Relaxed structures: C2/c Y2GeO5(20-1) on R-3 Y6WO12(10-11)

2 cells of Y2GeO5(20-1) on 3 of Y6WO12(10-11), with [112] along [1-210]; the film is strained by +0.8% and −1.5% in the plane and +0.4% along its normal. The learned potential PET-MAD placed the film on the substrate, for up to three pairs of terminations. DFT then relaxed up to 6 Å on each side of the interface, with the rest of the substrate held and the rest of the film rigid, and the same atoms of each slab alone.

The interface (Ge20O208W9Y94), relaxed in r2SCAN+rVV10:
331
Lattice="-7.3853 6.3453 0 -4.4848 -12.6905 0 0 0 50.4" pbc="T T F"
O -7.524 -5.437 6.944
O -8.491 0.908 6.944
O -2.072 0.908 6.944
O -3.918 -9.986 7.059
O -4.885 -3.641 7.059
O -5.851 2.704 7.059
Y -9.259 -4.445 7.329
Y -2.841 -4.445 7.329
Y -3.808 1.9 7.329
O -7.898 -8.547 7.807
O -8.865 -2.201 7.807
O -2.446 -2.201 7.807
Y -3.688 -8.123 7.977
Y -4.655 -1.778 7.977
Y -5.622 4.567 7.977
O -10.504 -6.035 8.254
O -4.085 -6.035 8.254
O -5.052 0.31 8.254
Y -5.142 -11.276 8.401
Y -6.109 -4.931 8.401
Y -7.076 1.414 8.401
O -5.465 -8.874 9.17
O -6.431 -2.528 9.17
O -7.398 3.817 9.17
O -8.585 -4.126 9.491
O -2.167 -4.126 9.491
O -3.134 2.219 9.491
W -7.282 -8.548 9.597
W -8.248 -2.203 9.597
W -1.83 -2.203 9.597
O -7.115 -6.688 9.773
O -8.082 -0.343 9.773
O -1.663 -0.343 9.773
O -9.24 -8.222 10.043
O -10.207 -1.877 10.043
O -3.789 -1.877 10.043
Y -9.669 -5.901 10.476
Y -3.251 -5.901 10.476
Y -4.217 0.444 10.476
O -4.204 -11.153 10.568
O -5.171 -4.808 10.568
O -6.138 1.538 10.568
Y -4.432 -9.176 11.507
O -6.806 -8.705 11.454
Y -5.399 -2.831 11.507
O -7.773 -2.36 11.454
O -1.354 -2.36 11.454
Y -6.366 3.515 11.507
Y -6.393 -6.167 11.984
Y -7.36 0.178 11.984
Y -0.942 0.178 11.984
O -10.808 -7.015 12.106
O -4.389 -7.015 12.106
O -5.356 -0.67 12.106
O -8.497 -5.518 12.251
O -2.079 -5.518 12.251
O -3.045 0.828 12.251
O -5.307 -10.549 13.102
O -6.274 -4.203 13.102
O -7.24 2.142 13.102
O -10.381 -2.706 13.248
O -3.963 -2.706 13.248
O -4.929 3.639 13.248
Y -7.41 -9.899 13.369
Y -8.377 -3.554 13.369
Y -1.959 -3.554 13.369
Y -9.358 -6.915 13.84
Y -2.939 -6.915 13.84
Y -3.906 -0.57 13.84
O -6.981 -7.336 13.952
O -7.947 -0.991 13.952
O -1.529 -0.991 13.952
O -9.629 -4.929 14.696
O -3.211 -4.929 14.696
O -4.177 1.416 14.696
Y -4.167 -10.101 14.905
Y -5.134 -3.755 14.905
Y -6.101 2.59 14.905
O -4.561 -7.756 15.339
O -5.527 -1.411 15.339
O -6.494 4.934 15.339
O -6.636 -9.383 15.6
O -7.603 -3.038 15.6
O -1.184 -3.038 15.6
W -6.419 -7.471 15.799
W -7.385 -1.125 15.799
W -0.967 -1.125 15.799
O -5.234 -11.903 15.999
O -6.201 -5.558 15.999
O -7.168 0.787 15.999
O -8.276 -7.185 16.259
O -9.243 -0.84 16.259
O -2.825 -0.84 16.259
Y -8.67 -4.84 16.693
Y -2.251 -4.84 16.693
Y -3.218 1.505 16.693
O -10.593 -3.667 16.903
O -4.175 -3.667 16.903
O -5.142 2.679 16.903
O -5.856 -7.605 17.646
O -6.823 -1.26 17.646
O -7.79 5.086 17.646
Y -9.898 -8.026 17.758
Y -3.479 -8.026 17.758
Y -4.446 -1.681 17.758
Y -4.46 -11.387 18.229
Y -5.426 -5.042 18.229
Y -6.393 1.303 18.229
O -9.841 -5.89 18.35
O -3.423 -5.89 18.35
O -4.389 0.456 18.35
O -6.563 -10.738 18.496
O -7.53 -4.392 18.496
O -8.497 1.953 18.496
O -4.34 -9.423 19.347
O -5.307 -3.078 19.347
O -6.274 3.267 19.347
O -8.482 -7.953 19.521
O -9.384 -1.609 19.461
O -2.986 -1.587 19.5
Y -7.383 -2.457 19.632
Y -0.99 -2.441 19.596
Y -6.451 -8.737 19.659
Y -8.365 -5.785 20.086
Y -9.378 0.532 20.079
Y -2.952 0.574 20.066
O -6.117 -6.325 20.154
O -6.998 0.098 20.151
O -0.528 0.197 20.176
O -8.523 -3.817 21.028
O -2.197 -3.82 20.973
O -3.285 2.523 21.038
Y -10.475 -2.725 21.08
Y -4.143 -2.708 21.138
Y -5.156 3.735 21.186
O -4.602 -0.329 21.513
O -3.643 -6.77 21.559
O -10.006 -6.606 21.56
O -7.612 4.502 21.811
O -5.886 -8.234 21.89
O -6.602 -1.939 21.899
W -4.476 -12.663 22.005
O -5.317 -4.5 21.951
W -6.528 -0.037 22.01
W -5.517 -6.343 22.076
O -4.39 -10.675 22.159
O -6.335 1.931 22.18
O -8.356 0.158 22.388
O -1.857 0.287 22.447
O -7.385 -5.97 22.676
Y -6.716 -10.073 22.993
Y -8.585 2.653 22.967
Y -7.444 -3.673 23.141
O -9.613 -2.621 23.121
O -3.188 -2.586 23.191
O -8.782 -8.75 23.405
Y -3.643 -0.425 23.594
Y -2.792 -6.998 23.783
O -4.905 -6.477 23.797
O -11.19 -6.194 23.805
O -5.923 -0.027 23.8
Y -9.039 -6.731 23.999
Y -10.973 -3.932 24.303
O -3.556 1.547 24.376
Y -5.585 2.247 24.38
O -7.379 3.56 24.541
O -2.196 -5.08 24.551
O -6.004 -4.002 24.792
O -5.581 -10.084 24.97
O -8.869 -4.464 25.034
Y -3.876 -3.615 24.998
O -3.61 -1.384 25.565
O -10.376 -2.162 25.706
O -8.182 -6.963 26.13
O -7.912 -1.749 26.173
O -5.6 -7.464 26.34
O -6.527 1.709 26.303
Y -6.976 -9.163 26.375
Ge -8.983 -3.239 26.443
Y -6.431 -5.486 26.512
Y -8.303 0.438 26.499
Y -7.574 3.849 26.678
O -10.883 -6.84 26.829
O -2.037 -3.734 26.821
Ge -3.127 -0.425 26.936
O -4.77 -3.943 27.105
O -3.111 1.319 27.156
O -4.713 3.601 27.176
Ge -9.335 -7.343 27.451
O -1.534 -0.847 27.471
O -7.713 -3.927 27.591
O -10.317 -3.834 27.636
Y -4.865 -11.571 27.68
O -2.839 -6.087 27.697
Y -6.256 -2.152 27.708
Y -4.119 -7.981 27.753
Ge -3.268 -4.403 27.901
O -4.418 -0.808 28.049
Y -5.308 1.557 28.117
O -5.745 -9.555 28.16
O -7.084 -0.054 28.244
O -5.518 -6.263 28.719
O -6.883 3.126 28.78
O -9.058 -6.745 29.06
O -3.26 -3.548 29.377
O -4.496 -11.573 29.769
O -6.009 -2.091 29.85
Y -9.55 -4.565 29.882
Y -3.708 -1.411 30.119
O -3.764 -8.785 30.151
O -5.24 0.669 30.268
Y -5.817 -9.681 30.382
Ge -6.039 -6.136 30.356
Y -7.322 -0.216 30.404
Ge -7.49 3.368 30.384
O -3.671 2.986 30.465
O -1.455 -1.876 30.617
O -9.557 -0.148 30.607
O -7.435 -5.103 30.672
O -8.638 -2.751 30.983
O -2.688 0.437 31.022
O -6.467 -7.661 31.135
O -7.917 1.857 31.135
Y -8.758 -7.648 31.294
Y -2.823 -4.476 31.294
Ge -10.005 -1.684 31.284
Ge -4.07 1.488 31.284
O -4.907 -5.374 31.494
O -6.358 4.144 31.494
Y -6.407 -3.242 31.619
Y -0.472 -0.069 31.619
O -10.051 -5.79 31.831
O -4.116 -2.618 31.831
O -5.46 -10.636 32.405
O -6.91 -1.118 32.405
O -3.188 -7.778 32.901
O -4.638 1.739 32.901
O -8.92 -7.832 33.481
O -2.985 -4.66 33.481
Y -4.749 -6.224 33.694
Y -6.199 3.294 33.694
O -5.775 -3.813 33.818
O -7.226 5.705 33.818
Ge -5.357 -10.024 34.02
Y -9.818 -5.769 34.019
Y -3.883 -2.596 34.019
Ge -6.807 -0.506 34.02
O -5.577 -8.301 34.24
O -8.546 -3.88 34.181
O -2.611 -0.707 34.181
O -7.027 1.217 34.24
O -6.816 -6.065 34.714
O -8.266 3.453 34.714
O -3.845 -10.484 34.767
O -5.296 -0.966 34.767
Ge -7.039 -4.343 34.933
Y -9.964 -2.254 34.935
Ge -1.104 -1.17 34.933
Y -4.029 0.919 34.935
O -6.617 -10.552 35.139
O -8.067 -1.034 35.139
Y -7.647 -8.145 35.26
Y -9.097 1.373 35.26
O -3.476 -6.537 35.473
O -4.926 2.981 35.473
O -9.204 -6.589 36.054
O -3.269 -3.416 36.054
O -6.941 -3.732 36.549
O -1.006 -0.559 36.549
O -9.731 -2.23 37.125
O -3.796 0.942 37.125
Y -5.992 -11.124 37.336
Y -7.442 -1.606 37.336
O -7.497 -8.996 37.464
O -8.947 0.522 37.464
Y -3.644 -6.722 37.659
Ge -9.781 -6.339 37.669
Ge -3.846 -3.166 37.669
Y -5.094 2.796 37.659
O -5.939 -6.707 37.816
O -7.389 2.81 37.816
O -11.123 -5.23 37.886
O -5.188 -2.057 37.886
O -4.947 -9.229 38.166
O -6.398 0.289 38.166
O -4.327 -4.691 38.338
O -5.777 4.827 38.338
Y -6.577 -4.695 38.513
Y -0.642 -1.523 38.513
Ge -6.335 -8.23 38.551
Ge -7.785 1.288 38.551
O -8.654 -5.598 38.842
O -2.719 -2.426 38.842
Y -10.232 -3.431 38.978
Y -4.297 -0.259 38.978
O -7.881 -2.829 39.143
O -1.946 0.344 39.143
O -3.086 -7.592 39.691
O -4.536 1.925 39.691
O -6.713 -7.974 40.214
O -8.163 1.544 40.214
O -6.582 -4.789 40.723
O -0.647 -1.616 40.723
O -4.408 -10.379 40.786
O -5.858 -0.861 40.786
Y -8.209 -6.35 41.117
Y -2.274 -3.177 41.117
Ge -2.831 -6.823 41.229
Y -7.369 -2.671 41.193
Y -1.434 0.501 41.193
Ge -4.281 2.695 41.229
O -9.221 -8.284 41.267
O -3.286 -5.111 41.267
O -9.143 -4.208 41.702
O -3.208 -1.035 41.702
O -8.65 -0.921 41.865
O -2.715 2.252 41.865
Y -5.734 -8.701 42.19
Y -7.184 0.817 42.19
O -4.131 -7.241 42.316
Y -5.25 -5.261 42.338
Ge -10.813 -4.426 42.261
Ge -4.878 -1.253 42.261
O -5.581 2.277 42.316
Y -6.7 4.256 42.338
O -11.129 -6.184 42.373
O -5.194 -3.012 42.373
O -6.796 -6.773 42.706
O -8.246 2.745 42.706
O -4.334 -9.919 43.439
O -5.784 -0.401 43.439
